Relaxed structures from a DFT study of Cl at the Σ13 (510)[001] symmetric tilt grain boundary in bcc Mo

They can include metastable forms and reference structures, such as a clean host or a free molecule. Learned potentials proposed many of the starting structures, and made any amorphous part.

A bicrystal and its third vector (ClMo125), relaxed in r2SCAN:
126
Lattice="4.7262 8.0329 -0.0034 -4.7262 8.0329 -0.004 0.0016 -0.0123 26.4367" pbc="T T T"
Mo 0.001 6.823 0.002
Mo 3.152 6.823 0.007
Mo -3.15 9.979 -0.003
Mo 0.002 9.972 0.002
Mo 3.151 9.972 0.002
Mo 0.004 3.779 1.272
Mo -1.577 11.812 1.272
Mo 1.577 11.815 1.27
Mo 0.002 0.579 1.606
Mo -1.575 8.611 1.606
Mo 1.577 8.611 1.608
Mo -1.573 5.629 2.203
Mo 1.577 5.629 2.196
Mo 0 13.662 2.2
Mo -3.15 10.491 2.98
Mo 0.001 10.493 2.978
Mo 3.152 10.493 2.978
Mo -3.15 7.409 3.458
Mo 0 7.412 3.463
Mo 3.153 7.412 3.467
Mo 0.001 4.348 4.18
Mo -1.574 12.381 4.18
Mo 1.577 12.38 4.177
Mo 0.003 1.226 4.74
Mo -1.576 9.259 4.74
Mo 1.577 9.259 4.747
Mo -1.574 6.187 5.35
Mo 1.577 6.186 5.331
Mo 0.001 14.22 5.346
Mo -1.576 3.087 5.995
Mo 1.577 3.097 6.003
Mo 0.003 11.12 5.991
Mo -3.149 8.04 6.589
Mo 0.003 8.028 6.61
Mo 3.15 8.029 6.61
Mo 0.003 4.952 7.215
Mo -1.576 12.985 7.215
Mo 1.577 12.985 7.213
Mo 0 1.843 7.842
Mo -1.573 9.876 7.842
Mo 1.577 9.883 7.868
Mo -1.569 6.803 8.479
Mo 1.577 6.798 8.464
Mo -0.003 14.836 8.476
Mo -1.575 3.683 9.022
Mo 1.577 3.724 9.048
Mo 0.002 11.716 9.018
Mo -3.149 8.651 9.706
Mo 0.011 8.651 9.746
Mo 3.143 8.651 9.746
Mo -3.149 5.58 10.234
Mo 0.012 5.576 10.254
Mo 3.141 5.576 10.258
Mo -0.019 2.452 10.882
Mo -1.554 10.484 10.881
Mo 1.576 10.415 10.997
Mo 1.577 7.429 11.598
Mo -1.578 7.486 11.616
Mo 0.007 15.519 11.613
Mo -1.616 4.258 11.929
Mo 0.041 12.292 11.925
Cl 1.577 3.239 12.408
Mo -3.148 6.074 13.222
Mo -0.004 6.092 13.197
Mo 3.161 6.092 13.202
Mo 0.02 9.262 13.257
Mo 3.136 9.262 13.258
Mo -3.148 9.144 13.436
Mo -1.559 4.242 14.479
Mo 1.579 4.312 14.478
Mo -0.006 12.274 14.475
Mo -1.563 7.406 14.849
Mo 1.579 7.439 14.815
Mo -0.005 15.439 14.846
Mo 1.58 10.425 15.419
Mo -0.007 2.384 15.471
Mo -1.56 10.417 15.471
Mo -3.147 5.547 16.208
Mo 0.016 5.543 16.197
Mo 3.143 5.542 16.201
Mo -3.147 8.633 16.706
Mo 0.01 8.626 16.683
Mo 3.149 8.626 16.684
Mo -1.572 3.663 17.405
Mo 1.579 3.67 17.405
Mo 0.004 11.696 17.402
Mo -1.572 6.784 17.981
Mo 1.579 6.782 17.975
Mo 0.004 14.817 17.977
Mo 0.005 1.823 18.575
Mo -1.572 9.857 18.575
Mo 1.579 9.857 18.567
Mo 0.004 4.924 19.221
Mo -1.571 12.957 19.221
Mo 1.579 12.951 19.225
Mo -3.147 8.003 19.834
Mo 0.004 8.008 19.832
Mo 3.155 8.008 19.832
Mo -1.572 3.062 20.445
Mo 1.579 3.056 20.441
Mo 0.004 11.095 20.442
Mo -1.572 6.159 21.106
Mo 1.579 6.155 21.102
Mo 0.004 14.192 21.103
Mo 0.003 1.202 21.694
Mo -1.571 9.234 21.694
Mo 1.579 9.231 21.692
Mo 0.004 4.322 22.258
Mo -1.571 12.355 22.258
Mo 1.579 12.351 22.256
Mo -3.147 7.383 22.981
Mo 0.004 7.384 22.975
Mo 3.155 7.384 22.979
Mo -3.147 10.467 23.452
Mo 0.005 10.465 23.458
Mo 3.154 10.465 23.458
Mo -1.571 5.604 24.239
Mo 1.58 5.604 24.242
Mo 0.004 13.637 24.236
Mo 0.003 0.553 24.83
Mo -1.569 8.586 24.829
Mo 1.58 8.584 24.831
Mo 0.003 3.754 25.166
Mo -1.57 11.787 25.166
Mo 1.58 11.785 25.162
Mo -3.148 6.817 26.427
